Relaxed structures from a DFT study of these cases:
- an O vacancy with added 2 H near the interface of amorphous HfO2 on amorphous InGaZnO4
- an O vacancy near the interface of amorphous HfO2 on amorphous InGaZnO4

They can include metastable forms and reference structures, such as a clean host or a free molecule. Learned potentials proposed many of the starting structures, and made any amorphous part.

A periodic cell (Ga20H2Hf40In20O159Zn20, charge +2), relaxed in r2SCAN:
261
Lattice="11 0 0 0 11 0 0 0 26.3517" pbc="T T T"
O 7.914 1.075 0.029
O 6.088 8.413 0.068
In 1.725 9.358 0.261
O 5.193 0.106 0.467
O 4.374 5.762 0.456
Ga 0.855 4.363 0.73
O 3.449 8.315 0.694
In 9.56 2.177 0.93
O 10.364 5.625 0.9
Zn 5.249 2.049 1.025
O 0.213 8.002 1.12
O 7.627 9.812 1.519
Zn 6.994 7.553 1.61
O 7.189 5.466 1.697
In 4.845 9.613 1.854
In 9.698 9.609 1.887
O 0.744 10.337 1.856
In 1.889 1.076 1.958
O 0.725 2.858 1.982
O 1.843 5.393 1.984
Zn 7.284 0.626 2.077
O 3.67 2.181 2.215
O 6.66 2.451 2.342
Ga 8.992 5.542 2.273
In 3.64 6.638 2.268
O 8.807 7.501 2.296
Ga 0.65 6.797 2.47
O 9.275 0.852 2.647
O 9.226 3.684 2.667
O 5.378 7.791 2.787
Zn 2.964 3.809 2.899
Zn 6.206 4.232 2.903
O 3.2 10.474 2.857
O 1.98 7.857 3.13
O 5.854 10.901 3.403
O 4.521 4.907 3.456
O 10.464 5.962 3.648
Ga 1.602 9.64 3.602
Zn 4.231 0.964 3.746
In 0.11 3.874 3.812
Zn 8.15 2.48 3.882
O 10.362 9.321 3.94
O 1.23 0.647 4.118
O 7.689 6.017 4.525
In 9.148 7.636 4.537
In 10.201 0.408 4.624
O 2.007 4.032 4.581
In 5.811 7.226 4.767
Ga 6.846 10.415 4.848
O 3.686 6.843 4.924
O 6.758 3.304 5.028
O 7.317 8.69 4.975
O 8.174 0.719 5.231
O 10.201 2.657 5.209
O 3.737 1.756 5.417
O 2.071 9.451 5.453
In 3.669 4.828 5.554
Ga 7.277 4.839 5.886
In 2.03 0.637 6.12
Zn 5.426 2.191 6.088
Ga 3.011 8.021 6.122
O 5.98 0.109 6.335
O 5.652 5.635 6.309
O 9.931 7.539 6.493
O 10.971 10.759 6.515
O 4.777 8.477 6.703
Zn 0.41 8.815 6.787
Ga 10.635 3.066 6.961
Ga 7.738 0.994 7.098
O 0.088 4.781 7.423
O 8.346 4.902 7.391
O 1.848 7.436 7.406
Ga 4.892 10.147 7.475
O 1 1.937 7.633
O 3.303 4.488 7.576
Ga 9.773 6.106 7.587
O 6.464 2.264 7.713
Zn 5.558 6.971 7.736
O 3.157 10.724 7.727
O 9.194 2.178 7.781
Zn 1.762 5.608 8.076
O 8.464 10.606 8.074
In 10.404 0.401 8.46
O 7.203 7.26 8.695
O 0.615 9.542 8.845
In 7.794 3.477 8.925
O 5.758 10.402 9.053
Zn 2.018 2.268 9.195
In 7.572 9.184 9.247
Ga 4.203 4.523 9.266
O 4.51 6.435 9.254
O 10.27 6.663 9.336
Ga 2.401 9.991 9.274
Zn 5.493 1.372 9.451
O 3.933 2.664 9.576
O 6.095 4.471 10.041
O 2.414 5.364 10.114
Ga 10.912 8.322 10.056
O 3.651 8.899 10.056
O 2.156 0.457 10.308
O 7.163 1.963 10.278
O 10.086 0.926 10.435
Ga 3.163 7.117 10.543
O 9.035 3.954 10.584
In 6.328 6.593 10.56
O 9.291 9.025 10.593
Ga 9.65 5.677 10.781
O 1.331 2.732 10.988
O 1.395 7.872 11.072
O 6.527 8.762 11.102
Ga 4.946 9.805 11.15
O 5.071 0.638 11.341
In 8.28 0.634 11.343
Zn 0.641 0.563 11.567
In 3.398 1.815 11.585
Ga 1.72 4.393 11.637
O 8.189 6.397 11.627
Zn 6.746 3.332 11.704
O 0.012 5.185 11.925
O 4.548 6.716 11.87
O 3.487 3.887 12.196
In 9.864 3.198 12.42
In 8.573 8.409 12.51
O 0.296 9.922 12.597
O 7.894 2.142 12.894
Ga 4.47 5.218 12.888
Ga 1.058 8.284 12.949
O 4.309 9.384 12.859
O 8.083 10.478 13.015
O 10.72 1.51 13.218
O 6.197 4.504 13.197
O 2.614 0.972 13.322
O 2.04 6.661 13.439
O 10.398 7.445 13.366
O 1.151 3.868 13.631
Zn 7.793 5.762 13.7
Zn 5.596 8.303 13.66
O 7.274 7.589 13.87
Zn 10.174 10.655 13.918
O 9.384 4.56 14.001
Hf 0.259 5.701 14.118
Zn 3.272 10.301 14.14
Hf 1.369 2.05 14.433
Hf 7.374 0.935 14.594
O 4.279 5.493 14.731
O 1.88 8.817 14.742
O 5.605 2.219 15.081
Hf 3.048 7.139 15.261
Hf 5.675 4.195 15.38
O 8.883 10.822 15.387
O 0.597 0.268 15.54
O 4.776 8.195 15.469
O 8.386 2.315 15.713
O 6.026 10.786 15.71
O 2.824 2.501 15.845
O 7.348 5.172 15.76
O 1.688 5.675 15.831
O 10.23 5.95 15.926
O 0.041 2.748 15.959
O 3.25 10.705 16.058
Hf 9.266 4.18 16.164
Hf 4.515 1.163 16.514
Hf 9.925 1.086 16.557
Hf 1.352 9.711 16.669
O 7.601 7.809 16.825
Hf 6.006 9.045 16.928
O 10.824 8.237 17.073
O 2.454 7.79 17.175
O 5.336 4.345 17.343
Hf 0.609 6.419 17.41
Hf 1.749 3.172 17.453
O 0.031 4.315 17.718
Hf 6.92 6.056 17.849
O 10.303 10.538 17.824
O 8.424 4.557 17.945
O 5.903 1.461 18
O 5.242 7.384 18.027
Hf 9.033 8.68 18.099
O 9.34 1.933 18.316
O 3.491 2.237 18.267
O 7.53 10.029 18.27
H 3.196 5.432 18.352
O 2.166 10.198 18.386
O 4.926 9.989 18.476
O 1.015 1.798 18.606
O 2.298 5.124 18.555
Hf 3.564 8.469 19.022
Hf 5.311 3.157 19.11
O 8.153 7.087 19.15
Hf 9.873 3.723 19.309
O 10.631 6.146 19.31
H 6.251 5.03 19.434
Hf 6.319 0.192 19.669
Hf 9.878 0.408 19.663
Hf 2.633 0.771 19.682
O 1.679 7.758 19.708
O 9.987 8.984 19.922
O 6.916 2.504 20.166
O 4.623 1.294 20.362
Hf 1.343 5.841 20.475
O 0.524 4.022 20.644
O 8.716 4.728 20.563
O 4.205 7.432 20.644
O 3.093 9.895 20.608
O 8.17 0.043 20.66
O 0.652 0.148 20.659
O 4.393 3.99 20.744
O 9.832 2.15 20.771
Hf 9.224 6.667 20.89
Hf 0.789 9.103 21.054
O 2.352 2.061 21.304
O 6.001 9.937 21.412
Hf 7.464 3.624 21.741
O 0.127 7.035 21.754
O 7.923 7.857 21.826
Hf 0.478 2.264 21.895
Hf 4.523 5.783 21.864
O 2.425 5.898 22.125
O 6.476 5.342 22.164
Hf 4.15 2.345 22.32
Hf 4.187 9.291 22.299
Hf 7.935 9.805 22.327
O 10.11 9.588 22.519
O 2.09 8.699 22.593
O 4.064 0.26 22.836
O 6.142 2.479 22.883
O 8.905 5.673 22.876
O 5.056 7.459 23.139
O 8.68 2.945 23.212
O 4.096 4.282 23.267
O 0.65 0.838 23.448
O 0.404 3.43 23.516
Hf 7.241 6.789 23.566
Hf 1.475 7.036 23.565
O 8.531 0.171 23.923
O 7.284 8.822 24.056
O 3.239 2.11 24.266
Hf 9.68 4.422 24.331
Hf 10.39 10.457 24.361
O 3.934 9.319 24.533
O 6.127 0.339 24.563
Hf 7.317 2.021 24.577
O 0.03 6.056 24.621
O 2.923 6.396 24.736
Hf 4.128 0.288 24.907
O 5.855 5.847 24.852
O 0.605 8.652 24.892
Hf 1.209 2.073 25.028
Hf 4.015 4.37 25.26
O 8.422 6.412 25.29
Hf 4.562 7.462 25.374
O 8.215 3.649 25.578
O 5.539 3.057 25.731
Hf 7.271 10.052 25.779
O 10.791 0.814 25.896
O 10.729 3.361 25.922
Hf 10.106 7.306 25.909
O 9.292 9.294 25.876
O 2.26 3.702 26.032
O 2.383 0.435 26.138
Zn 6.913 4.943 26.225

A periodic cell (Ga20H2Hf40In20O159Zn20), relaxed in r2SCAN:
261
Lattice="11 0 0 0 11 0 0 0 26.3517" pbc="T T T"
O 7.896 1.055 0.034
O 6.074 8.427 0.068
In 1.726 9.364 0.232
O 5.18 0.128 0.486
O 4.383 5.761 0.458
Ga 0.872 4.388 0.715
O 3.435 8.317 0.711
In 9.523 2.224 0.872
O 10.389 5.662 0.935
Zn 5.241 2.07 0.997
O 0.192 8.03 1.109
O 7.625 9.802 1.532
Zn 6.987 7.542 1.58
O 7.192 5.463 1.665
In 4.84 9.611 1.841
O 0.746 10.348 1.849
In 1.889 1.087 1.931
In 9.699 9.624 1.859
Zn 7.274 0.632 2.044
O 0.757 2.888 1.986
O 1.847 5.409 1.986
O 3.673 2.19 2.212
In 3.628 6.648 2.243
O 6.647 2.463 2.335
Ga 8.986 5.553 2.269
O 8.789 7.499 2.312
Ga 0.625 6.803 2.445
O 9.261 0.896 2.633
O 9.226 3.702 2.653
Zn 6.178 4.25 2.836
O 5.375 7.787 2.781
Zn 2.945 3.817 2.882
O 3.2 10.478 2.858
O 1.953 7.858 3.133
O 5.855 10.907 3.392
O 4.516 4.906 3.454
Ga 1.599 9.647 3.582
Zn 4.231 0.972 3.729
O 10.462 5.972 3.661
Zn 8.134 2.484 3.837
In 0.104 3.885 3.799
O 10.339 9.339 3.926
O 1.227 0.654 4.109
O 7.681 6.012 4.521
In 9.139 7.643 4.524
In 10.194 0.423 4.598
O 2.001 4.03 4.58
In 5.805 7.213 4.751
Ga 6.846 10.411 4.831
O 3.68 6.839 4.919
O 6.775 3.279 5.041
O 7.303 8.684 4.984
O 8.174 0.705 5.227
O 10.202 2.664 5.2
O 3.735 1.756 5.411
O 2.061 9.452 5.443
In 3.664 4.821 5.544
Ga 7.273 4.827 5.875
In 2.024 0.639 6.105
Zn 5.429 2.183 6.075
Ga 3 8.02 6.108
O 5.971 0.106 6.315
O 5.646 5.624 6.302
O 9.92 7.543 6.485
O 10.964 10.764 6.5
O 4.763 8.475 6.696
Zn 0.402 8.818 6.773
Ga 10.63 3.069 6.95
Ga 7.735 0.989 7.086
O 0.078 4.783 7.419
O 8.339 4.9 7.385
O 1.835 7.432 7.388
Ga 4.884 10.147 7.458
O 0.998 1.941 7.618
O 3.295 4.486 7.567
Ga 9.761 6.109 7.581
O 6.459 2.252 7.711
Zn 5.555 6.969 7.723
O 3.148 10.722 7.716
O 9.19 2.177 7.771
Zn 1.755 5.607 8.075
O 8.46 10.601 8.06
In 10.4 0.397 8.445
O 7.196 7.262 8.683
O 0.609 9.535 8.833
In 7.785 3.472 8.921
O 5.756 10.405 9.027
Zn 2.012 2.277 9.183
O 4.497 6.44 9.236
In 7.557 9.188 9.242
Ga 4.196 4.525 9.26
O 10.254 6.663 9.328
Ga 2.393 9.993 9.268
Zn 5.486 1.364 9.451
O 3.929 2.665 9.566
O 6.088 4.477 10.018
O 2.405 5.361 10.102
Ga 10.9 8.323 10.054
O 3.639 8.902 10.057
O 2.136 0.462 10.291
O 7.152 1.962 10.279
O 10.087 0.917 10.415
Ga 3.15 7.114 10.534
O 9.012 3.952 10.589
In 6.316 6.596 10.557
O 9.278 9.026 10.582
Ga 9.63 5.675 10.777
O 1.331 2.747 10.965
O 1.385 7.864 11.057
O 6.505 8.756 11.082
Ga 4.931 9.793 11.171
O 5.039 0.628 11.32
In 8.292 0.646 11.347
Zn 0.636 0.558 11.567
In 3.381 1.823 11.581
Ga 1.708 4.401 11.646
O 8.178 6.412 11.615
Zn 6.767 3.348 11.705
O 4.53 6.709 11.847
O 10.998 5.194 11.907
O 3.481 3.893 12.19
In 9.879 3.2 12.437
In 8.574 8.42 12.514
O 0.273 9.89 12.563
O 7.905 2.146 12.885
Ga 4.456 5.229 12.892
Ga 1.052 8.259 12.95
O 4.308 9.377 12.876
O 8.013 10.471 12.987
O 10.734 1.491 13.186
O 6.192 4.523 13.172
O 2.6 0.961 13.305
O 2.026 6.641 13.421
O 10.381 7.442 13.37
O 1.12 3.849 13.597
Zn 7.791 5.768 13.73
Zn 5.598 8.333 13.725
O 7.272 7.597 13.864
Zn 10.244 10.648 13.946
O 9.368 4.55 13.992
Hf 0.227 5.688 14.13
Zn 3.237 10.285 14.146
Hf 1.384 2.05 14.457
Hf 7.364 0.913 14.581
O 4.271 5.49 14.73
O 1.865 8.802 14.726
O 5.592 2.211 15.034
Hf 3.021 7.125 15.287
O 8.894 10.813 15.347
Hf 5.667 4.186 15.373
O 0.605 0.247 15.505
O 4.766 8.174 15.498
O 8.358 2.293 15.713
O 7.337 5.176 15.747
O 6.021 10.765 15.678
O 2.829 2.55 15.834
O 1.633 5.653 15.777
O 0.021 2.728 15.912
O 10.18 5.923 15.922
O 3.233 10.716 16.045
Hf 9.227 4.158 16.199
Hf 9.925 1.081 16.539
Hf 4.482 1.176 16.476
Hf 1.316 9.668 16.705
O 7.609 7.791 16.833
Hf 6.023 9.049 16.949
O 10.83 8.181 17.104
O 2.444 7.795 17.156
O 5.38 4.306 17.322
Hf 0.586 6.304 17.439
Hf 1.724 3.25 17.482
O 10.837 4.232 17.676
O 10.374 10.518 17.761
O 5.893 1.44 17.936
Hf 6.926 6.054 17.871
O 8.339 4.507 17.982
O 5.272 7.395 18.066
Hf 9.06 8.64 18.113
O 3.493 2.245 18.245
O 7.557 10.018 18.237
O 9.342 1.875 18.308
O 2.045 5.041 18.43
O 2.173 10.191 18.382
O 4.941 9.981 18.477
O 1.024 1.831 18.649
Hf 5.312 3.098 19.043
Hf 3.612 8.441 19.047
O 8.196 7.067 19.165
O 10.642 6.119 19.338
Hf 9.807 3.678 19.365
H 6.24 5.025 19.436
Hf 9.958 0.357 19.639
Hf 6.369 0.205 19.659
Hf 2.641 0.768 19.669
O 1.759 7.725 19.734
O 10.071 9.064 19.883
O 6.974 2.391 20.035
H 3.476 5.524 20.12
O 4.627 1.248 20.317
Hf 1.505 5.739 20.371
O 8.229 0.005 20.614
O 3.058 9.908 20.616
O 0.715 0.167 20.691
O 0.467 4.022 20.697
O 8.668 4.677 20.656
O 9.866 2.079 20.767
O 4.361 7.7 20.777
Hf 9.283 6.615 20.943
O 4.924 3.785 20.961
Hf 0.875 9.077 21.041
O 2.406 2.151 21.259
O 6.042 10.017 21.432
Hf 7.162 3.643 21.629
O 0.17 7.086 21.745
Hf 0.512 2.245 21.849
Hf 4.475 5.788 21.759
O 7.963 7.894 21.789
O 6.48 5.477 22.15
O 2.429 5.909 22.165
Hf 4.163 2.295 22.343
Hf 4.218 9.266 22.281
Hf 7.967 9.825 22.296
O 10.125 9.627 22.523
O 2.126 8.71 22.624
O 4.05 0.26 22.85
O 6.134 2.36 22.904
O 8.976 5.824 22.922
O 8.516 3.12 23.135
O 4.089 4.293 23.238
O 5.042 7.48 23.193
O 0.704 0.836 23.457
O 0.343 3.391 23.503
Hf 1.463 7.034 23.534
Hf 7.239 6.831 23.55
O 8.56 0.254 23.894
O 7.32 8.855 24.047
O 3.258 2.133 24.3
Hf 9.665 4.421 24.271
Hf 10.409 10.48 24.336
Hf 7.349 2.002 24.533
O 6.132 0.32 24.581
O 0.038 6.051 24.638
O 3.917 9.329 24.582
O 5.866 5.846 24.849
O 2.905 6.396 24.759
Hf 4.131 0.283 24.91
O 0.59 8.675 24.887
Hf 1.208 2.101 25.022
Hf 4.023 4.378 25.222
O 8.404 6.41 25.331
Hf 4.548 7.449 25.353
O 8.279 3.586 25.61
O 5.57 3.089 25.726
Hf 7.27 10.047 25.78
O 10.778 0.864 25.891
O 10.753 3.414 25.914
Hf 10.101 7.309 25.887
O 9.293 9.32 25.873
O 2.279 3.715 26.033
O 2.374 0.444 26.144
Zn 6.938 4.91 26.183

A periodic cell (Ga20H2Hf40In20O159Zn20, charge +4), relaxed in r2SCAN:
261
Lattice="11 0 0 0 11 0 0 0 26.3517" pbc="T T T"
O 7.853 1.04 0.06
O 5.986 8.403 0.061
In 1.652 9.32 0.281
O 4.256 5.734 0.41
O 5.16 0.086 0.488
O 3.376 8.287 0.719
Ga 0.848 4.337 0.762
O 10.275 5.534 0.793
Zn 5.232 2.067 1.035
In 9.444 2.19 0.971
O 0.172 7.947 1.121
O 7.556 9.775 1.54
Zn 6.955 7.502 1.552
O 7.133 5.423 1.688
In 4.821 9.576 1.883
In 9.648 9.591 1.895
O 0.708 10.307 1.876
In 1.855 1.052 1.99
O 0.778 2.878 2.048
O 1.789 5.406 1.998
Zn 7.24 0.586 2.132
O 3.653 2.154 2.216
Ga 8.954 5.51 2.224
O 8.772 7.465 2.243
In 3.604 6.588 2.286
O 6.651 2.426 2.351
Ga 0.636 6.818 2.512
O 9.242 0.82 2.65
O 9.204 3.662 2.67
O 5.347 7.737 2.768
Zn 2.91 3.754 2.938
Zn 6.18 4.203 2.929
O 3.18 10.458 2.866
O 1.967 7.854 3.165
O 5.82 10.867 3.437
O 4.478 4.872 3.456
O 10.416 5.948 3.612
Ga 1.592 9.632 3.62
Zn 4.213 0.954 3.752
In 0.081 3.882 3.833
Zn 8.137 2.468 3.915
O 10.308 9.295 3.942
O 1.204 0.624 4.126
O 7.657 5.991 4.514
In 9.104 7.608 4.518
In 10.174 0.381 4.63
O 1.972 4.035 4.621
In 5.787 7.197 4.752
O 3.669 6.829 4.939
Ga 6.818 10.387 4.881
O 6.734 3.29 5.039
O 7.283 8.661 4.986
O 8.15 0.698 5.241
O 10.169 2.648 5.212
O 3.721 1.756 5.42
O 2.047 9.443 5.474
In 3.653 4.811 5.565
Ga 7.259 4.827 5.892
In 2.013 0.636 6.123
Zn 5.409 2.174 6.103
Ga 2.992 8.01 6.133
O 5.634 5.62 6.318
O 5.975 0.093 6.376
O 9.919 7.53 6.469
O 10.949 10.764 6.524
O 4.751 8.472 6.722
Zn 0.384 8.816 6.77
Ga 10.631 3.063 6.955
Ga 7.733 0.985 7.104
O 0.074 4.775 7.435
O 8.337 4.901 7.391
O 1.829 7.444 7.429
Ga 4.869 10.133 7.498
O 0.989 1.934 7.646
O 3.289 4.486 7.592
Ga 9.765 6.108 7.57
O 6.461 2.259 7.727
Zn 5.556 6.973 7.724
O 3.149 10.753 7.732
O 9.192 2.171 7.778
Zn 1.749 5.608 8.062
O 8.461 10.617 8.11
In 10.399 0.421 8.475
O 7.217 7.26 8.678
In 7.821 3.466 8.92
O 0.593 9.566 8.855
O 5.747 10.381 9.085
Zn 2.038 2.263 9.185
Ga 4.206 4.509 9.265
O 4.554 6.405 9.272
O 10.272 6.691 9.319
In 7.594 9.171 9.252
Ga 2.38 9.989 9.253
Zn 5.534 1.393 9.432
O 3.945 2.655 9.563
O 3.66 8.875 9.947
O 6.125 4.434 10.067
O 2.429 5.383 10.123
Ga 10.914 8.334 10.057
O 2.199 0.444 10.327
O 7.23 1.924 10.272
O 10.102 0.956 10.471
In 6.376 6.557 10.521
Ga 3.179 7.131 10.504
O 9.08 3.954 10.559
O 9.302 9.053 10.634
Ga 9.695 5.672 10.747
O 1.341 2.726 10.993
Ga 4.956 9.849 11.01
O 1.411 7.891 11.067
O 6.536 8.758 11.117
O 5.139 0.669 11.33
In 8.302 0.582 11.368
Zn 0.672 0.582 11.558
In 3.44 1.797 11.568
Ga 1.749 4.392 11.626
O 8.233 6.391 11.603
Zn 6.763 3.26 11.684
O 0.037 5.198 11.916
O 4.593 6.726 11.885
O 3.543 3.877 12.131
In 9.918 3.166 12.355
In 8.589 8.412 12.546
O 0.396 9.978 12.642
O 4.226 9.38 12.674
O 7.948 2.13 12.91
Ga 4.474 5.203 12.857
Ga 1.103 8.318 12.928
O 8.233 10.487 13.113
O 6.215 4.471 13.179
O 10.825 1.559 13.259
Zn 5.524 8.16 13.281
O 2.773 1.047 13.397
O 10.43 7.478 13.35
O 2.053 6.691 13.464
O 1.279 3.954 13.597
Zn 7.884 5.742 13.566
O 7.208 7.532 13.8
O 9.464 4.544 13.986
Zn 10.284 10.706 13.965
Hf 0.256 5.723 14.088
Zn 3.356 10.292 14.059
Hf 1.481 2.149 14.418
Hf 7.545 0.944 14.652
O 4.285 5.449 14.72
O 1.93 8.846 14.749
O 5.729 2.261 15.133
Hf 5.779 4.225 15.238
O 4.718 8.197 15.17
Hf 3.031 7.093 15.254
O 9.084 10.881 15.52
O 0.775 0.38 15.584
O 7.439 5.226 15.629
O 8.517 2.36 15.744
O 6.156 10.825 15.678
O 2.923 2.596 15.878
O 0.162 2.885 15.92
O 1.689 5.628 15.878
O 10.218 6.057 15.917
O 3.507 10.638 16.026
Hf 9.365 4.211 16.173
Hf 4.502 1.274 16.485
Hf 10.125 1.223 16.647
O 7.67 8.316 16.597
Hf 5.773 9.054 16.589
Hf 1.46 9.764 16.604
O 10.925 8.376 17.03
O 2.541 7.87 17.177
O 5.334 4.303 17.346
Hf 7.316 6.443 17.387
Hf 0.626 6.482 17.418
Hf 1.79 3.424 17.452
O 5.489 7.03 17.527
H 4.975 5.198 17.559
O 10.916 4.359 17.712
O 8.394 4.719 17.904
Hf 9.152 9.059 17.919
O 10.477 10.709 17.937
O 5.852 1.37 18.039
O 9.318 2.08 18.334
O 3.472 2.284 18.312
O 2.312 10.357 18.304
O 1.012 1.953 18.496
O 5.136 9.658 18.47
O 2.153 5.221 18.613
O 7.918 10.516 18.553
O 8.242 7.42 18.871
Hf 3.36 8.625 19.119
Hf 5.392 3.001 19.155
O 10.595 6.236 19.213
Hf 9.726 3.905 19.364
H 3.593 4.831 19.544
Hf 2.438 0.946 19.614
Hf 9.562 0.569 19.707
O 1.536 7.931 19.72
Hf 6.239 10.947 19.735
O 9.906 9.066 19.915
O 7.057 3.167 20.102
O 4.339 4.588 20.147
Hf 1.258 5.877 20.396
O 4.829 1.457 20.465
O 0.506 0.314 20.595
Hf 9.222 7.049 20.63
O 3.022 10.069 20.603
O 0.434 4.08 20.665
O 8.753 5.089 20.666
O 4.119 7.603 20.67
O 9.701 2.303 20.828
O 7.945 0.249 20.924
Hf 0.659 9.265 21.108
O 2.385 2.155 21.321
O 5.911 9.817 21.418
O 0.003 7.132 21.716
Hf 0.437 2.312 21.893
Hf 7.602 3.855 21.94
Hf 4.413 5.931 21.921
O 7.93 7.835 21.913
O 6.322 5.426 22.047
O 2.325 5.966 22.058
Hf 4.063 9.279 22.336
Hf 4.179 2.216 22.446
Hf 7.865 9.821 22.437
O 10.036 9.654 22.498
O 1.999 8.746 22.568
O 4.035 0.234 22.889
O 6.181 2.596 22.878
O 4.009 4.224 23.098
O 8.516 5.328 23.203
O 4.965 7.502 23.159
O 8.757 2.794 23.344
O 0.634 0.835 23.438
Hf 1.337 7.055 23.528
O 0.437 3.413 23.557
Hf 7.124 6.782 23.619
O 8.478 0.111 24.014
O 7.174 8.831 24.084
O 3.3 2.098 24.357
Hf 10.36 10.451 24.413
Hf 9.712 4.274 24.451
O 10.849 6.078 24.525
O 6.077 0.347 24.56
Hf 7.295 2.004 24.619
O 2.831 6.378 24.638
O 3.814 9.295 24.559
O 5.722 5.785 24.805
O 0.538 8.641 24.882
Hf 4.097 0.224 25.006
Hf 1.205 2.01 25.06
Hf 3.959 4.334 25.17
O 8.212 6.604 25.424
Hf 4.439 7.428 25.429
O 5.518 3.09 25.738
O 8.213 3.593 25.711
Hf 7.227 10.04 25.814
O 10.776 0.754 25.906
Hf 9.999 7.278 25.932
O 9.255 9.305 25.92
O 10.746 3.237 25.996
O 2.221 3.71 26.002
O 2.343 0.417 26.169
Zn 6.842 4.913 26.208
